Relaxed structures from a DFT study of interstitial H in amorphous In-Ga-Zn oxide (In:Ga:Zn = 1:2:1)

They can include metastable forms and reference structures, such as a clean host or a free molecule. Learned potentials proposed many of the starting structures, and made any amorphous part.

A periodic cell (Ga36HIn18O99Zn18, charge +1), relaxed in HSE06:
172
Lattice="12.8074 0 0 0 12.8074 0 0 0 12.8074" pbc="T T T"
Zn 2.522 9.649 -0.001
O 10.107 0.188 0.112
Ga 12.595 8.352 0.162
O 4.158 8.515 0.229
O 8.516 2.642 0.311
Ga 1.615 5.506 0.335
Zn 5.954 9.529 0.427
O 11.473 9.832 0.523
Ga 8.368 12.294 0.547
O 2.698 1.829 0.653
O 6.972 6.586 0.733
O 8.561 10.446 0.74
O 5.574 11.454 0.659
O 0.37 12.594 0.716
In 4.738 6.411 0.811
Ga 11.27 5.473 0.89
Zn 11.824 1.269 1.158
O 5.603 1.688 1.196
O 11.479 7.283 1.264
O 1.13 9.213 1.387
Ga 2.064 0.332 1.48
O 0.172 5.015 1.496
In 4.125 3.1 1.566
O 2.735 6.322 1.633
O 9.729 5.006 1.804
Ga 9.201 3.218 1.902
O 5.267 4.77 2.019
In 12.462 10.772 2.031
Zn 8.258 6.328 2.066
O 7.858 0.037 2.191
O 6.576 9.019 2.192
O 10.77 2.404 2.446
Ga 8.286 9.575 2.371
In 5.692 12.621 2.438
O 3.422 12.588 2.615
O 0.794 1.367 2.698
In 2.404 8.039 2.695
O 9.147 7.96 2.765
O 11.251 12.352 2.808
Ga 10.961 7.814 2.934
O 7.976 2.978 3.215
Zn 0.46 5.603 3.332
O 3.314 9.738 3.399
Zn 9.399 12.553 3.363
O 3.287 2.875 3.475
O 4.58 7.157 3.546
O 11.595 9.421 3.542
Ga 5.586 5.516 3.628
O 0.912 11.547 3.659
Ga 12.627 0.22 3.826
O 9.007 10.573 3.815
Ga 1.534 2.622 3.853
O 7.422 5.779 3.862
In 5.286 9.11 3.855
Ga 2.745 11.424 3.893
Ga 11.408 3.015 4.043
O 6.154 11.032 4.02
O 0.234 3.858 4.128
O 11.688 6.59 4.12
O 5.765 1.045 4.201
O 1.671 6.827 4.38
Ga 7.425 1.729 4.471
Zn 8.33 4.226 4.665
O 8.901 0.737 4.976
O 11.837 1.427 4.956
O 10.245 4.114 4.987
Ga 10.658 9.918 5.03
O 4.729 4.885 5.097
Zn 3.439 6.316 5.062
In 4.01 1.706 5.151
Zn 7.931 7.013 5.248
O 6.916 8.627 5.242
Ga 7.721 10.356 5.175
O 3.584 12.287 5.344
O 1.84 1.694 5.414
Ga 10.9 5.717 5.57
O 7.194 3.085 5.816
Zn 5.256 11.464 5.751
O 1.473 9.36 5.954
O 11.375 11.409 6.008
O 9.607 6.873 6.141
In 0.47 7.476 6.109
O 4.56 9.547 6.108
O 9.229 9.702 6.196
In 10.45 0.946 6.45
O 11.668 8.844 6.397
O 7.007 11.414 6.487
O 12.317 5.658 6.709
O 3.909 7.124 6.815
Ga 0.143 10.395 6.837
H 10.716 11.437 6.76
O 1.135 11.963 6.781
Ga 0.962 0.988 6.881
O 4.512 2.602 6.925
In 5.649 4.37 6.913
O 6.847 6.172 6.901
Ga 2.971 8.837 6.961
In 5.912 8.107 7.1
Zn 2.997 11.814 7.17
Ga 9.81 8.342 7.316
Zn 7.639 2.425 7.574
O 12.168 1.254 7.684
O 9.596 2.409 7.657
O 9.648 12.284 7.81
O 1.682 7.562 7.919
Ga 7.851 11.975 7.944
O 1.844 4.734 8.004
Zn 3.049 3.223 8.103
O 2.177 1.454 8.172
O 4.637 12.217 8.248
Ga 3.037 6.192 8.279
O 7.977 8.037 8.275
O 3.039 10.142 8.293
Ga 0.085 4.977 8.359
O 7.247 4.094 8.536
Ga 7.941 6.061 8.472
O 4.469 4.96 8.583
O 7.431 0.837 8.734
O 9.75 5.701 8.73
O 0.105 10.126 8.717
Zn 10.125 3.828 8.827
O 5.273 8.779 8.926
O 10.354 8.704 9.027
Zn 9.396 1.067 9.125
Ga 4.98 10.601 9.1
O 12.029 3.603 9.447
O 7.068 11.018 9.377
In 3.545 0.747 9.528
Zn 12.481 1.526 9.537
O 12.473 6.261 9.551
Ga 1.751 10.438 9.57
In 8.145 9.276 10.017
Ga 11.552 9.851 9.993
O 3.463 2.846 10.145
O 3.101 6.675 10.103
O 2.133 12.101 10.153
Zn 6.625 0.014 10.343
In 10.598 6.864 10.33
In 1.139 7.418 10.329
O 9.115 3.011 10.434
Ga 7.558 3.977 10.383
O 7.63 5.838 10.381
O 10.671 0.874 10.483
In 4.46 4.649 10.715
O 9.89 10.606 10.787
In 4.461 8.233 10.857
O 2.027 9.231 10.911
O 4.526 10.45 10.881
O 12.403 11.377 11.046
O 4.884 0.429 11.071
O 0.765 1.348 11.104
O 12.005 8.421 11.105
Ga 12.041 4.007 11.318
O 6.219 3.329 11.427
O 9.08 7.874 11.477
O 6.625 8.729 11.465
Ga 10.788 12.1 11.452
O 5.284 6.351 11.573
In 2.145 2.756 11.739
O 0.959 4.412 11.685
Ga 1.054 12.393 11.683
Ga 7.259 6.984 11.802
Ga 9.81 1.997 11.888
O 10.976 5.402 11.871
O 7.593 0.469 11.959
Ga 4.379 11.825 12.13
O 1.038 7.09 12.394
O 11.392 2.72 12.506
Zn 9.823 9.364 12.509
Ga 6.769 2.039 12.679
O 3.371 4.432 12.686
O 2.619 11.722 12.782

A periodic cell (Ga36HIn18O99Zn18, charge +1), relaxed in r2SCAN:
172
Lattice="12.8074 0 0 0 12.8074 0 0 0 12.8074" pbc="T T T"
Ga 12.556 8.387 0.119
O 4.143 8.491 0.221
Ga 1.564 5.518 0.348
O 8.442 2.707 0.419
Zn 5.943 9.498 0.419
O 11.428 9.919 0.443
Ga 8.237 12.236 0.487
O 5.641 11.456 0.627
O 6.965 6.593 0.716
O 8.53 10.401 0.704
O 0.364 12.596 0.719
O 2.606 1.885 0.801
In 4.723 6.379 0.791
Ga 11.228 5.507 0.869
O 5.539 1.695 1.229
O 11.33 7.352 1.183
Zn 11.867 1.24 1.375
O 1.092 9.196 1.352
O 0.113 5.074 1.517
Ga 1.987 0.361 1.6
O 2.713 6.284 1.642
In 4.087 3.132 1.656
O 9.714 5.037 1.832
Ga 9.165 3.261 2.013
Zn 8.214 6.281 2.041
In 12.473 10.797 1.978
O 7.833 0.06 2.135
O 5.287 4.778 2.057
O 6.556 8.992 2.195
Ga 8.25 9.592 2.369
In 5.666 12.633 2.448
O 10.723 2.42 2.522
O 3.428 12.588 2.617
In 2.39 8.023 2.691
O 11.23 12.415 2.733
O 0.705 1.248 2.853
Ga 10.943 7.824 2.921
O 9.081 7.934 2.912
O 7.936 3.022 3.309
Zn 9.378 12.598 3.29
Zn 0.435 5.577 3.369
O 3.326 9.731 3.35
O 3.209 2.882 3.534
O 11.557 9.449 3.453
O 4.555 7.152 3.582
O 0.934 11.489 3.595
Ga 5.588 5.54 3.676
O 8.992 10.622 3.754
Ga 1.45 2.566 3.917
O 7.423 5.818 3.872
In 5.279 9.112 3.888
Ga 2.747 11.399 3.881
O 6.157 11.062 4.001
O 11.672 6.608 4.103
Ga 12.474 12.786 4.089
O 5.759 1.058 4.226
Ga 11.344 2.978 4.165
O 0.173 3.843 4.163
O 1.655 6.811 4.39
Ga 7.433 1.714 4.524
Zn 8.263 4.296 4.779
Zn 8.226 7.339 4.782
O 8.879 0.653 4.98
O 10.19 4.151 5.046
Ga 10.704 10.078 4.974
O 11.814 1.427 5.074
O 4.715 4.837 5.117
Zn 3.407 6.264 5.078
In 4.007 1.734 5.175
O 6.97 8.688 5.225
Ga 7.737 10.457 5.162
O 3.578 12.292 5.323
O 1.859 1.781 5.534
Ga 10.874 5.758 5.575
O 11.641 11.593 5.556
Zn 5.259 11.503 5.73
O 7.165 3.064 5.862
O 1.513 9.401 5.927
O 9.588 6.96 6.079
In 0.462 7.543 6.107
O 4.593 9.551 6.084
O 9.27 9.835 6.152
O 11.678 8.972 6.337
In 10.467 0.605 6.518
O 6.983 11.46 6.502
O 12.299 5.721 6.707
Ga 0.126 10.494 6.723
O 3.913 7.123 6.799
O 1.213 11.998 6.773
Ga 0.919 0.998 6.887
Ga 3.001 8.842 6.942
O 4.479 2.539 7.018
In 5.651 4.324 6.952
O 6.831 6.098 6.966
In 5.99 8.051 7.067
Zn 3.047 11.764 7.145
Ga 9.79 8.43 7.254
O 9.63 2.267 7.637
Zn 7.678 2.363 7.566
O 12.15 1.05 7.796
O 1.679 7.594 7.935
O 1.842 4.771 7.954
Ga 7.802 11.974 8
O 9.592 12.212 8.006
Zn 3.029 3.268 8.12
O 8.007 8.036 8.249
O 1.946 1.605 8.337
Ga 0.087 4.999 8.334
Ga 3.045 6.216 8.272
O 3.062 10.133 8.295
O 4.623 12.245 8.253
Ga 7.978 5.997 8.441
O 7.296 4.003 8.568
O 4.456 4.953 8.583
O 0.083 10.187 8.644
Zn 10.214 3.719 8.687
O 9.788 5.58 8.671
O 7.362 0.848 8.771
O 5.295 8.764 8.894
O 10.4 8.623 8.967
Ga 4.981 10.594 9.093
Zn 9.326 1.092 9.24
H 11.283 0.07 9.44
Zn 0.152 1.675 9.432
O 12.087 3.565 9.425
O 7.001 11.022 9.419
In 3.517 0.782 9.5
Ga 1.72 10.45 9.534
O 12.475 6.228 9.568
Ga 11.552 9.802 9.914
In 8.126 9.272 10.003
O 3.1 6.652 10.113
O 2.126 12.114 10.112
O 10.905 0.499 10.232
O 3.476 2.86 10.154
In 10.582 6.798 10.293
In 1.136 7.423 10.312
Zn 6.535 0.065 10.354
Ga 7.635 3.894 10.388
O 7.731 5.767 10.385
O 9.16 2.787 10.481
In 4.503 4.642 10.704
In 4.457 8.234 10.83
O 9.914 10.527 10.773
O 2.042 9.233 10.875
O 4.53 10.447 10.88
O 4.812 0.462 11.11
O 11.993 8.397 11.071
O 12.504 11.269 11.091
O 0.842 1.36 11.18
Ga 12.032 3.906 11.337
O 6.248 3.334 11.434
O 5.326 6.353 11.539
O 9.079 7.821 11.452
O 6.631 8.713 11.464
Ga 10.878 11.925 11.571
O 0.938 4.372 11.742
Ga 1.102 12.382 11.699
In 2.221 2.764 11.815
Ga 7.262 6.946 11.768
O 10.938 5.31 11.857
O 7.533 0.528 11.956
Ga 9.716 1.981 12.093
Ga 4.372 11.81 12.139
O 1 7.093 12.39
O 11.387 2.585 12.503
Zn 9.796 9.283 12.493
Ga 6.708 2.066 12.728
O 3.422 4.445 12.695
O 10.002 0.171 12.794
Zn 2.505 9.633 12.785
O 2.62 11.687 12.79

A periodic cell (Ga36HIn18O99Zn18, charge +1), relaxed in HSE06:
172
Lattice="12.8074 0 0 0 12.8074 0 0 0 12.8074" pbc="T T T"
Ga 12.512 8.498 0.044
O 4.092 8.427 0.176
O 10.065 0.054 0.279
O 8.537 2.593 0.373
Ga 1.305 5.659 0.383
O 11.396 10.127 0.38
Zn 5.878 9.423 0.451
In 4.66 6.208 0.64
O 5.599 11.389 0.631
Ga 8.296 12.167 0.556
O 6.883 6.541 0.662
O 8.522 10.31 0.748
O 0.365 12.579 0.694
O 2.632 1.855 0.76
Ga 11.059 5.651 0.814
O 11.145 7.538 1.08
O 5.61 1.622 1.181
O 1.039 9.189 1.324
Zn 11.84 1.208 1.395
Ga 2.01 0.331 1.548
O 2.652 6.229 1.514
In 4.176 3.046 1.604
O 12.716 5.297 1.554
O 9.602 5.056 1.755
Ga 9.198 3.236 1.954
In 12.496 10.784 2.034
O 5.23 4.775 2.077
Zn 8.075 6.264 2.052
O 6.504 8.938 2.231
O 7.808 12.775 2.183
Ga 8.188 9.555 2.41
In 5.668 12.58 2.444
O 10.746 2.44 2.536
In 2.439 7.963 2.637
O 3.436 12.546 2.58
O 0.743 1.213 2.828
O 11.259 12.387 2.784
Ga 10.87 7.835 2.906
O 9.015 7.896 2.937
O 7.968 2.991 3.261
O 3.303 9.699 3.308
Zn 9.391 12.565 3.313
Zn 0.364 5.601 3.422
O 11.496 9.455 3.427
O 3.268 2.828 3.471
O 4.458 7.146 3.604
O 0.95 11.47 3.615
Ga 5.504 5.537 3.683
Ga 1.505 2.546 3.848
O 8.957 10.591 3.768
O 7.348 5.796 3.887
In 5.231 9.089 3.92
Ga 2.766 11.378 3.859
O 6.123 11.018 4.015
O 0.221 3.819 4.087
O 11.6 6.634 4.09
Ga 12.513 12.787 4.093
O 5.782 1.044 4.201
Ga 11.378 2.984 4.163
O 1.629 6.837 4.358
Ga 7.459 1.7 4.502
Zn 8.271 4.264 4.723
Zn 8.175 7.299 4.806
O 8.926 0.677 4.978
O 10.212 4.166 5.017
Ga 10.684 10.075 4.984
O 11.871 1.432 5.066
In 4.043 1.73 5.149
Zn 3.363 6.278 5.131
O 4.676 4.85 5.151
Ga 7.707 10.431 5.169
O 6.93 8.666 5.252
O 3.585 12.278 5.298
O 1.906 1.801 5.48
Ga 10.852 5.773 5.589
O 11.632 11.589 5.553
Zn 5.261 11.489 5.762
O 7.202 3.041 5.851
O 1.5 9.431 5.935
O 9.555 6.949 6.1
In 0.445 7.582 6.082
O 4.556 9.545 6.096
O 9.243 9.814 6.146
O 11.663 8.975 6.312
In 10.527 0.619 6.506
O 7.014 11.498 6.482
O 12.313 5.734 6.673
Ga 0.103 10.517 6.711
O 1.184 12.03 6.744
Ga 0.946 1.034 6.819
O 3.906 7.124 6.838
In 5.673 4.308 6.947
O 4.508 2.545 6.983
O 6.813 6.087 6.985
Ga 2.967 8.844 6.973
In 5.968 8.026 7.08
Zn 3.012 11.734 7.101
Ga 9.73 8.428 7.262
Zn 7.766 2.356 7.569
O 9.706 2.256 7.655
O 12.205 1.189 7.755
O 1.65 7.594 7.875
O 1.851 4.791 8
Ga 7.862 11.957 7.981
O 9.665 12.169 7.962
Zn 3.062 3.287 8.096
O 4.623 12.207 8.193
O 2.039 1.59 8.251
Ga 0.097 5.072 8.335
Ga 3.055 6.227 8.314
O 7.987 8.007 8.269
O 3.008 10.146 8.315
Ga 7.981 5.978 8.441
O 7.3 3.98 8.554
O 4.455 4.929 8.614
O 0.035 10.232 8.618
O 9.795 5.576 8.675
O 7.492 0.818 8.78
Zn 10.265 3.695 8.778
O 5.285 8.782 8.865
O 10.331 8.715 8.961
Ga 4.968 10.591 9.079
Zn 9.534 0.972 9.172
Zn 0.335 1.781 9.313
O 7.031 10.991 9.381
In 3.596 0.76 9.452
O 12.169 3.637 9.479
O 12.471 6.344 9.516
Ga 1.653 10.551 9.518
Ga 11.472 9.938 9.883
In 8.142 9.266 10.014
O 3.493 2.783 10.127
O 3.052 6.85 10.065
O 2.118 12.205 10.085
In 1.102 7.567 10.239
In 10.584 6.839 10.251
Zn 6.659 0.014 10.352
Ga 7.756 3.858 10.359
O 7.717 5.724 10.365
O 9.281 2.852 10.464
O 10.629 0.585 10.706
H 11.555 0.85 10.656
In 4.719 4.441 10.671
In 4.513 8.212 10.802
O 1.823 9.386 10.91
O 4.482 10.409 10.854
O 9.865 10.527 10.866
O 4.901 0.383 11.04
O 11.892 8.509 11.049
O 12.445 11.426 10.997
O 0.784 1.444 11.142
O 6.382 3.211 11.371
Ga 12.052 3.894 11.408
O 5.316 6.297 11.424
O 9.051 7.759 11.427
O 6.625 8.683 11.453
Ga 7.236 6.905 11.729
Ga 1.084 12.444 11.664
In 2.275 2.791 11.811
O 10.983 5.356 11.814
O 0.965 4.367 11.897
O 7.647 0.426 11.971
Ga 9.812 1.817 12.026
Ga 10.922 11.651 11.981
Ga 4.39 11.79 12.11
O 0.88 7.171 12.308
Zn 9.754 9.159 12.542
O 11.398 2.594 12.557
O 3.739 4.253 12.598
Ga 6.816 1.974 12.708
Zn 2.498 9.654 12.745
O 2.625 11.728 12.744

A periodic cell (Ga36HIn18O99Zn18, charge +1), relaxed in r2SCAN:
172
Lattice="12.8074 0 0 0 12.8074 0 0 0 12.8074" pbc="T T T"
Zn 2.475 9.669 0.005
O 10.053 0.142 0.104
Ga 12.537 8.344 0.172
O 8.519 2.661 0.345
O 4.097 8.506 0.274
Ga 1.592 5.497 0.353
Zn 5.876 9.532 0.511
O 11.404 9.828 0.496
Ga 8.303 12.281 0.519
O 6.978 6.564 0.73
O 8.514 10.421 0.681
O 5.567 11.463 0.659
O 0.357 12.599 0.738
O 2.602 1.884 0.768
In 4.711 6.381 0.821
Ga 11.26 5.431 0.911
O 5.564 1.724 1.219
O 11.382 7.269 1.245
Zn 11.788 1.197 1.338
O 1.083 9.199 1.368
O 0.16 5.009 1.524
Ga 1.965 0.392 1.62
In 4.076 3.124 1.644
O 2.712 6.284 1.664
O 9.727 4.991 1.848
Ga 9.176 3.203 1.962
Zn 8.255 6.257 2.032
In 12.454 10.809 1.964
O 5.277 4.771 2.063
O 7.824 0.075 2.158
O 6.587 8.988 2.222
Ga 8.287 9.595 2.343
In 5.661 12.67 2.442
O 10.715 2.38 2.536
O 3.424 12.623 2.618
In 2.417 8.051 2.662
O 11.227 12.4 2.765
O 0.709 1.266 2.867
Ga 10.968 7.825 2.939
O 9.104 7.93 2.898
O 7.94 2.999 3.273
O 3.351 9.755 3.333
Zn 9.379 12.622 3.304
Zn 0.476 5.577 3.358
O 3.206 2.895 3.538
O 11.578 9.454 3.457
O 4.583 7.169 3.569
O 0.94 11.502 3.582
Ga 5.599 5.542 3.67
O 9.005 10.627 3.739
Ga 1.449 2.574 3.942
O 7.432 5.819 3.858
In 5.293 9.136 3.893
Ga 2.75 11.415 3.868
O 6.175 11.086 4.003
Ga 12.494 0.003 4.084
Ga 11.353 2.988 4.147
O 11.732 6.638 4.145
O 0.179 3.861 4.182
O 5.748 1.06 4.255
O 1.693 6.829 4.365
Ga 7.424 1.731 4.528
Zn 8.283 4.288 4.727
Zn 8.215 7.356 4.737
O 8.843 0.636 5.004
O 10.197 4.168 5.015
Ga 10.728 10.118 4.954
O 11.803 1.44 5.055
O 4.739 4.878 5.135
Zn 3.435 6.298 5.072
Ga 7.747 10.491 5.15
In 3.999 1.764 5.198
O 6.989 8.714 5.236
O 3.566 12.299 5.324
O 1.851 1.77 5.551
Ga 10.882 5.755 5.578
O 11.674 11.614 5.568
Zn 5.271 11.563 5.704
O 7.17 3.107 5.848
O 1.513 9.453 5.892
O 9.578 6.966 6.036
In 0.456 7.556 6.003
O 4.577 9.57 6.07
O 9.293 9.889 6.139
O 11.699 8.993 6.306
In 10.479 0.63 6.5
O 6.956 11.403 6.545
O 12.284 5.753 6.728
Ga 0.134 10.517 6.729
O 3.933 7.15 6.813
Ga 2.966 8.847 6.906
O 1.219 12.009 6.885
Ga 0.944 1.026 6.963
O 4.479 2.6 7.02
In 5.655 4.38 6.98
O 6.819 6.205 7.029
In 5.952 8.118 7.044
Zn 3.059 11.751 7.14
Ga 9.745 8.445 7.183
O 9.647 2.315 7.613
Zn 7.709 2.434 7.563
O 12.131 1.107 7.77
O 1.658 7.606 7.842
O 1.824 4.793 7.994
Ga 7.789 12.035 7.992
O 9.586 12.222 7.976
Zn 3.014 3.285 8.145
O 4.602 12.27 8.246
Ga 3.018 6.241 8.261
O 8.194 8.123 8.297
O 3.137 10.078 8.318
O 1.968 1.63 8.367
Ga 0.061 5.008 8.351
H 11.666 8.157 8.449
Ga 7.99 6.051 8.457
O 7.271 4.073 8.555
O 4.433 4.988 8.611
O 9.783 5.634 8.699
O 0.127 10.146 8.675
O 7.395 0.913 8.76
Zn 10.166 3.743 8.767
O 10.803 8.475 8.766
O 5.545 8.841 8.964
Ga 4.992 10.645 9.097
Zn 9.427 1.062 9.151
In 3.482 0.79 9.508
Zn 12.606 1.519 9.546
O 12.056 3.604 9.45
O 12.451 6.311 9.53
Ga 1.779 10.445 9.527
O 6.97 11.143 9.452
In 7.832 9.309 10.017
Ga 11.647 9.922 10.036
O 3.096 6.765 10.075
O 2.105 12.109 10.131
O 3.481 2.873 10.181
Zn 6.542 0.183 10.351
Ga 7.605 3.969 10.39
O 7.672 5.848 10.378
In 10.546 6.784 10.364
In 1.123 7.426 10.363
O 10.704 0.9 10.52
O 9.164 3.018 10.457
O 9.924 10.569 10.649
In 4.506 4.634 10.727
In 4.428 8.27 10.869
O 1.985 9.259 10.914
O 4.493 10.452 10.869
O 4.795 0.463 11.095
O 11.958 8.416 11.102
O 12.407 11.382 11.094
O 0.777 1.355 11.176
Ga 12.04 3.943 11.344
O 9.025 7.931 11.35
O 6.248 3.359 11.448
Ga 10.758 12.099 11.423
O 5.281 6.371 11.566
O 6.545 8.728 11.579
O 0.957 4.419 11.69
Ga 1.077 12.394 11.717
In 2.17 2.76 11.785
Ga 7.223 6.969 11.797
Ga 9.829 1.988 11.932
O 10.967 5.362 11.887
O 7.541 0.512 11.968
Ga 4.35 11.827 12.136
O 0.997 7.083 12.419
Zn 9.79 9.389 12.4
O 11.392 2.721 12.599
Ga 6.769 2.081 12.734
O 3.394 4.456 12.707
O 2.599 11.697 12.786

A periodic cell (Ga36HIn18O99Zn18, charge +1), relaxed in HSE06:
172
Lattice="12.8074 0 0 0 12.8074 0 0 0 12.8074" pbc="T T T"
O 10.063 0.154 0.092
Ga 12.528 8.355 0.176
O 8.532 2.643 0.347
O 4.091 8.484 0.251
Ga 1.571 5.513 0.362
Zn 5.849 9.515 0.522
O 11.417 9.842 0.496
Ga 8.326 12.28 0.521
O 6.955 6.545 0.72
O 8.529 10.424 0.687
O 5.541 11.448 0.664
O 0.372 12.601 0.748
O 2.608 1.889 0.779
In 4.692 6.343 0.788
Ga 11.246 5.455 0.902
O 5.572 1.725 1.222
O 11.364 7.288 1.242
Zn 11.791 1.189 1.351
O 1.083 9.188 1.381
O 0.14 5.041 1.526
Ga 1.967 0.4 1.63
O 2.71 6.3 1.644
In 4.086 3.113 1.655
O 9.709 4.995 1.814
Ga 9.185 3.206 1.957
Zn 8.233 6.259 2.032
In 12.456 10.809 1.968
O 5.246 4.78 2.078
O 7.822 0.056 2.154
O 6.587 8.987 2.226
Ga 8.28 9.603 2.343
In 5.663 12.663 2.435
O 10.732 2.403 2.527
O 3.424 12.604 2.607
In 2.418 8.048 2.664
O 11.227 12.398 2.765
O 0.719 1.259 2.882
Ga 10.956 7.835 2.937
O 9.095 7.934 2.894
O 7.957 2.993 3.27
O 3.35 9.742 3.339
Zn 9.37 12.61 3.322
Zn 0.461 5.575 3.37
O 3.216 2.869 3.543
O 11.554 9.464 3.452
O 4.576 7.178 3.591
O 0.941 11.5 3.577
Ga 5.589 5.555 3.676
O 8.989 10.622 3.746
O 7.422 5.818 3.86
In 5.291 9.133 3.891
Ga 2.751 11.406 3.86
Ga 1.46 2.56 3.956
O 6.168 11.072 3.999
Ga 11.363 2.989 4.145
O 11.72 6.646 4.137
Ga 12.491 12.803 4.084
O 5.751 1.057 4.248
O 0.193 3.85 4.176
O 1.688 6.842 4.359
Ga 7.423 1.735 4.527
Zn 8.285 4.281 4.721
Zn 8.214 7.361 4.727
O 8.854 0.661 5.005
O 11.8 1.437 5.045
O 10.209 4.178 4.998
Ga 10.739 10.114 4.97
O 4.744 4.896 5.146
Zn 3.435 6.314 5.085
In 4.008 1.756 5.201
O 6.977 8.705 5.245
Ga 7.744 10.473 5.154
O 3.569 12.287 5.317
O 1.863 1.76 5.56
Ga 10.885 5.763 5.572
O 11.68 11.614 5.568
Zn 5.276 11.548 5.698
O 7.17 3.106 5.848
O 1.52 9.466 5.897
O 9.574 6.96 6.035
In 0.46 7.569 5.994
O 4.573 9.562 6.082
O 9.296 9.861 6.131
O 11.717 8.996 6.297
In 10.489 0.655 6.501
O 6.973 11.415 6.532
O 12.285 5.765 6.721
Ga 0.139 10.519 6.73
O 3.938 7.148 6.832
Ga 2.958 8.839 6.915
O 1.217 12.011 6.912
Ga 0.96 1.025 6.977
O 4.477 2.619 7.002
In 5.645 4.386 6.988
In 5.934 8.106 7.039
O 6.797 6.203 7.061
Zn 3.058 11.726 7.126
Ga 9.73 8.427 7.189
O 9.654 2.325 7.619
Zn 7.717 2.439 7.566
O 12.144 1.136 7.763
O 1.653 7.594 7.796
O 9.591 12.235 7.949
O 1.827 4.801 8.011
Ga 7.798 12.03 7.986
Zn 3.021 3.289 8.161
O 4.59 12.253 8.246
Ga 0.069 5.041 8.348
Ga 3.018 6.244 8.273
O 8.194 8.105 8.302
O 3.127 10.062 8.331
O 1.994 1.626 8.368
H 11.666 8.184 8.433
Ga 7.981 6.047 8.472
O 7.264 4.069 8.561
O 4.421 4.974 8.64
O 9.772 5.64 8.721
O 0.117 10.153 8.675
O 7.407 0.9 8.758
Zn 10.176 3.749 8.783
O 10.802 8.483 8.751
O 5.566 8.846 8.956
Zn 9.436 1.055 9.138
Ga 4.976 10.636 9.094
O 6.982 11.127 9.44
In 3.482 0.774 9.512
O 12.069 3.637 9.454
O 12.46 6.342 9.527
Ga 1.765 10.456 9.527
Zn 12.609 1.538 9.551
O 3.081 6.852 10.046
In 7.779 9.275 9.996
Ga 11.653 9.935 10.045
O 2.111 12.111 10.129
O 3.488 2.846 10.207
Zn 6.559 0.159 10.351
Ga 7.617 3.961 10.388
O 7.657 5.836 10.385
In 10.549 6.806 10.356
In 1.113 7.449 10.378
O 10.709 0.912 10.514
O 9.172 3.022 10.461
In 4.545 4.574 10.741
O 9.949 10.595 10.652
In 4.448 8.254 10.869
O 1.898 9.295 10.93
O 4.482 10.423 10.864
O 4.802 0.424 11.074
O 11.926 8.424 11.108
O 12.421 11.4 11.092
O 0.802 1.357 11.175
Ga 12.052 3.97 11.344
O 9.008 7.944 11.323
O 6.271 3.336 11.447
Ga 10.777 12.116 11.416
O 5.263 6.341 11.548
O 6.532 8.703 11.576
O 0.97 4.417 11.716
Ga 1.091 12.396 11.721
In 2.174 2.761 11.803
Ga 7.218 6.955 11.797
Ga 9.85 2 11.928
O 10.982 5.389 11.876
O 7.533 0.492 11.981
Ga 4.345 11.807 12.128
O 0.974 7.088 12.416
Zn 9.797 9.411 12.373
O 11.404 2.738 12.58
Ga 6.784 2.063 12.742
O 3.418 4.441 12.711
Zn 2.466 9.66 12.805
O 2.6 11.69 12.773
